Relaxed structures: In0.3125Ga0.6875As0.3125Sb0.6875/In0.1875Al0.75Ga0.0625As on InP(001)

Each layer is strained to the substrate's lattice, and an alloy is one quasirandom cell.

A superlattice of the two layers (Al18As30Ga19In11Sb18), relaxed in r2SCAN:
96
Lattice="8.3226 0 0 0 8.3226 0 0 0 35.6917" pbc="T T T"
Ga 0.006 4.163 0.621
Ga 4.157 4.154 0.676
Ga 4.204 8.307 0.793
In 8.279 8.316 0.789
Sb 2.07 4.145 2.235
Sb 6.255 4.216 2.18
As 6.146 8.227 2.296
Sb 2.168 0.032 2.466
In 6.226 2.007 3.827
Ga 6.207 6.277 3.776
Ga 2.096 6.161 3.875
Ga 2.09 2.186 3.969
Sb 4.177 6.146 5.433
Sb 8.291 6.156 5.363
Sb 0.036 2.185 5.565
Sb 4.122 2.199 5.587
In 0.054 8.254 7.113
Ga 4.253 4.226 7.215
Ga 8.245 4.249 7.175
In 4.094 8.285 7.159
As 6.255 4.298 8.644
Sb 2.082 4.205 8.735
Sb 6.257 8.216 8.83
Sb 2.049 8.305 8.982
In 6.312 2.238 10.251
Ga 6.238 6.111 10.346
Ga 2.008 2.153 10.391
Ga 2.092 6.183 10.456
As 8.308 6.109 11.748
As 0.053 2.201 11.85
As 4.181 6.2 11.812
Sb 4.116 2.082 11.929
Ga 0.041 4.194 13.272
Ga 4.134 4.281 13.321
Ga 4.223 8.164 13.349
In 8.264 8.28 13.255
Sb 6.25 4.249 14.793
As 6.172 8.18 14.835
Sb 2.087 4.211 14.917
Sb 2.144 8.283 14.955
In 6.191 1.978 16.351
Ga 6.226 6.295 16.405
Ga 2.13 2.1 16.464
Ga 2.087 6.234 16.554
Sb 0.054 2.141 18.022
Sb 8.28 6.197 18.023
Sb 4.109 2.057 18.148
Sb 4.197 6.261 18.082
In 0.009 0.01 19.744
Al 4.178 4.173 19.678
Ga 8.306 4.165 19.666
Al 4.154 8.307 19.752
As 2.093 4.168 21.039
As 6.229 4.155 21.074
As 6.148 0.008 21.205
As 2.176 8.321 21.212
Al 2.112 2.126 22.48
Al 6.21 2.115 22.501
Al 2.106 6.201 22.462
Al 6.213 6.21 22.484
As 0.005 2.183 23.791
As 0.014 6.14 23.76
As 4.155 2.098 23.905
As 4.142 6.224 23.867
Al 0.02 4.178 25.239
Al 4.145 4.178 25.25
In 0.025 8.308 25.24
Al 4.139 8.304 25.251
As 2.093 4.164 26.642
As 6.236 4.261 26.552
As 6.147 8.223 26.661
As 2.177 0.001 26.754
Al 2.114 2.116 28.062
In 6.208 2.116 28.059
Al 2.11 6.209 28.06
Al 6.21 6.204 28.057
As 0.001 6.142 29.369
As 0.097 2.177 29.453
As 4.158 6.222 29.474
As 4.059 2.092 29.564
Ga 0.024 4.178 30.878
Al 4.143 4.176 30.881
In 0.014 8.3 30.868
Al 4.145 8.301 30.867
As 6.228 4.163 32.23
As 2.1 4.175 32.284
As 2.182 8.309 32.34
As 6.141 8.318 32.309
Al 2.115 2.084 33.649
Al 6.211 2.098 33.618
Al 6.211 6.222 33.628
Al 2.11 6.235 33.657
As 8.312 2.129 34.925
As 8.32 6.19 34.921
As 4.177 2.06 35.045
As 4.161 6.247 35.041
